Relaxed crystal structures

Y3Cu3Sb4 (I-43d), relaxed in PBEsol:
{"group": "I-43d", "cell": {"a": 9.454}, "sites": [["Y", "12a", 0.375, 0, 0.25], ["Cu", "12b", 0.875, 0, 0.25], ["Sb", "16c", 0.0806, 0.0806, 0.0806]]}

Y2GaTe (Cmcm), relaxed in r2SCAN:
{"group": "Cmcm", "cell": {"a": 4.36, "b": 23.33, "c": 4.174}, "sites": [["Y", "4c", 0, 0.061, 0.25], ["Y", "4c", 0, 0.3343, 0.25], ["Ga", "4c", 0, 0.4632, 0.25], ["Te", "4c", 0, 0.1937, 0.25]]}
